Relaxed structures: I4/mmm SnF4(001) on Pm-3m CsCl(100)

2 cells of SnF4(001) on 2 of CsCl(100), with [1-10] along [011]; the film is strained by +0.7% and +0.7% in the plane and +0.1% along its normal. The learned potential PET-MAD placed the film on the substrate, for up to three pairs of terminations. DFT then relaxed up to 6 Å on each side of the interface, with the rest of the substrate held and the rest of the film rigid, and the same atoms of each slab alone.

The interface (10 Cl, 10 Cs, 40 F and 10 Sn atoms), relaxed in r2SCAN+rVV10:
70
Lattice="4.0925 4.0925 0 -4.0925 4.0925 0 0 0 56" pbc="T T F"
Cs 0.005 8.167 7.596
Cl -2.034 2.037 9.272
Cl -2.047 6.129 9.268
Cs 0.004 4.089 11.195
Cs -4.089 4.089 11.48
Cl -2.046 2.046 13.404
Cl 2.046 2.046 13.404
Cs 0 0 15.451
Cs 0 4.093 15.451
Cl -2.046 2.046 17.497
Cl 2.046 2.046 17.497
Cs 0 0 19.543
Cs 0 4.093 19.543
Cl -2.046 2.046 21.59
Cl 2.046 2.046 21.59
Cs 0.007 4.101 23.569
Cs 0.007 0.01 23.83
Cl -2.021 2.075 25.694
Cl 2.057 2.058 25.689
Cs 0.041 4.133 27.502
F -1.924 2.159 29.298
F -1.915 6.264 29.296
F 0.129 2.184 31.099
F -1.902 4.214 31.098
F 2.165 4.214 31.108
F 0.129 6.25 31.107
Sn -1.918 2.167 31.191
Sn -1.917 6.261 31.189
F -1.913 2.173 33.076
F -3.958 4.22 33.075
F 0.134 4.219 33.076
F -1.917 6.262 33.074
F 0.133 2.171 34.978
Sn -3.959 4.217 34.978
F -1.913 4.218 34.978
Sn 0.133 4.217 34.978
F 2.18 4.218 34.978
F 0.133 6.264 34.978
F -1.913 2.171 36.885
F -3.959 4.217 36.876
F 0.134 4.217 36.876
F -1.913 6.264 36.885
Sn -1.913 2.171 38.783
F 0.133 2.171 38.783
F -1.913 4.217 38.783
F 2.179 4.217 38.783
Sn -1.913 6.264 38.783
F 0.133 6.264 38.783
F -1.913 2.171 40.682
F -3.959 4.218 40.691
F 0.133 4.218 40.691
F -1.913 6.264 40.682
F 0.133 2.171 42.589
Sn -3.959 4.217 42.589
F -1.913 4.218 42.589
Sn 0.133 4.217 42.589
F 2.18 4.218 42.589
F 0.133 6.264 42.589
F -3.961 4.218 44.478
F 0.132 4.218 44.478
F -1.919 2.172 44.613
F -1.919 6.264 44.613
Sn -1.918 2.168 46.502
F 0.128 2.169 46.516
F -1.915 4.216 46.517
F 2.177 4.216 46.517
Sn -1.918 6.26 46.502
F 0.128 6.262 46.516
F -1.923 2.173 48.378
F 2.169 2.173 48.378

The strained slab of I4/mmm SnF4(001) alone (40 F and 10 Sn atoms), relaxed in r2SCAN+rVV10:
50
Lattice="4.0925 4.0925 0 -4.0925 4.0925 0 0 0 33.6" pbc="T T F"
F -1.905 2.178 7.25
F -1.906 6.27 7.251
Sn -1.905 2.178 9.12
F 0.141 2.178 9.102
F -1.904 4.224 9.102
F 2.188 4.224 9.102
Sn -1.905 6.27 9.121
F 0.141 6.269 9.103
F -1.905 2.179 11.008
F -1.906 6.271 11.008
F -3.949 4.225 11.108
F 0.143 4.225 11.108
F 0.144 2.178 12.995
Sn -3.949 4.225 12.996
F -1.902 4.225 12.996
Sn 0.144 4.225 12.996
F 2.19 4.225 12.996
F 0.144 6.271 12.995
F -1.902 2.179 14.903
F -3.948 4.225 14.894
F 0.144 4.225 14.894
F -1.902 6.271 14.903
Sn -1.902 2.178 16.801
F 0.144 2.179 16.801
F -1.902 4.225 16.801
F 2.19 4.225 16.801
Sn -1.902 6.271 16.801
F 0.144 6.271 16.801
F -1.902 2.179 18.7
F -3.949 4.225 18.708
F 0.144 4.225 18.708
F -1.902 6.271 18.7
F 0.144 2.178 20.607
Sn -3.949 4.225 20.607
F -1.902 4.225 20.607
Sn 0.144 4.225 20.607
F 2.19 4.225 20.607
F 0.144 6.271 20.607
F -3.95 4.225 22.496
F 0.142 4.225 22.496
F -1.908 2.179 22.631
F -1.908 6.271 22.631
Sn -1.907 2.175 24.52
F 0.138 2.176 24.534
F -1.905 4.223 24.535
F 2.188 4.223 24.535
Sn -1.907 6.268 24.52
F 0.138 6.269 24.534
F -1.913 2.18 26.396
F 2.18 2.18 26.396

The interface (10 Cl, 10 Cs, 40 F and 10 Sn atoms), relaxed in r2SCAN+rVV10:
70
Lattice="4.0925 4.0925 0 -4.0925 4.0925 0 0 0 53.76" pbc="T T F"
Cl 2.041 2.044 6.786
Cs 0.008 4.099 8.472
Cs -0.001 8.181 8.479
Cl 2.045 6.139 10.463
Cl 2.039 2.044 10.615
Cs 0 0 12.571
Cs 0 4.093 12.571
Cl -2.046 2.046 14.617
Cl 2.046 2.046 14.617
Cs 0 0 16.664
Cs 0 4.093 16.664
Cl -2.046 2.046 18.71
Cl 2.046 2.046 18.71
Cs 0 0 20.756
Cs 0 4.093 20.756
Cl -2.042 2.05 22.697
Cl 2.05 2.051 22.909
Cs 0.007 0.007 24.845
Cs 0.011 4.104 24.844
Cl -2.031 2.06 26.541
F -4.024 4.149 27.823
F 0.053 4.093 27.823
F 0.086 2.077 29.693
Sn -4.027 4.123 29.698
F -1.981 4.145 29.681
Sn 0.065 4.123 29.698
F 2.111 4.101 29.671
F 0.041 6.169 29.66
F -1.978 2.077 31.64
F -4.029 4.113 31.586
F 0.068 4.133 31.586
F -1.981 6.17 31.643
Sn -1.979 2.077 33.529
F 0.067 2.078 33.529
F -1.98 4.124 33.529
F 2.113 4.124 33.529
Sn -1.98 6.17 33.529
F 0.067 6.17 33.529
F -1.979 2.077 35.428
F -4.026 4.124 35.436
F 0.067 4.124 35.436
F -1.979 6.17 35.428
F 0.067 2.077 37.335
Sn -4.026 4.124 37.335
F -1.979 4.124 37.335
Sn 0.067 4.124 37.335
F 2.113 4.124 37.335
F 0.067 6.17 37.335
F -1.98 2.078 39.242
F -4.026 4.124 39.233
F 0.067 4.124 39.233
F -1.98 6.17 39.242
Sn -1.979 2.077 41.14
F 0.067 2.078 41.14
F -1.98 4.124 41.14
F 2.113 4.124 41.14
Sn -1.98 6.17 41.14
F 0.067 6.17 41.14
F -1.981 2.078 43.03
F -1.981 6.17 43.03
F -4.031 4.124 43.164
F 0.061 4.124 43.164
F 0.064 2.076 45.068
Sn -4.03 4.12 45.053
F -1.985 4.122 45.067
Sn 0.062 4.12 45.053
F 2.107 4.122 45.067
F 0.064 6.168 45.068
F -4.036 4.125 46.929
F 0.056 4.125 46.929
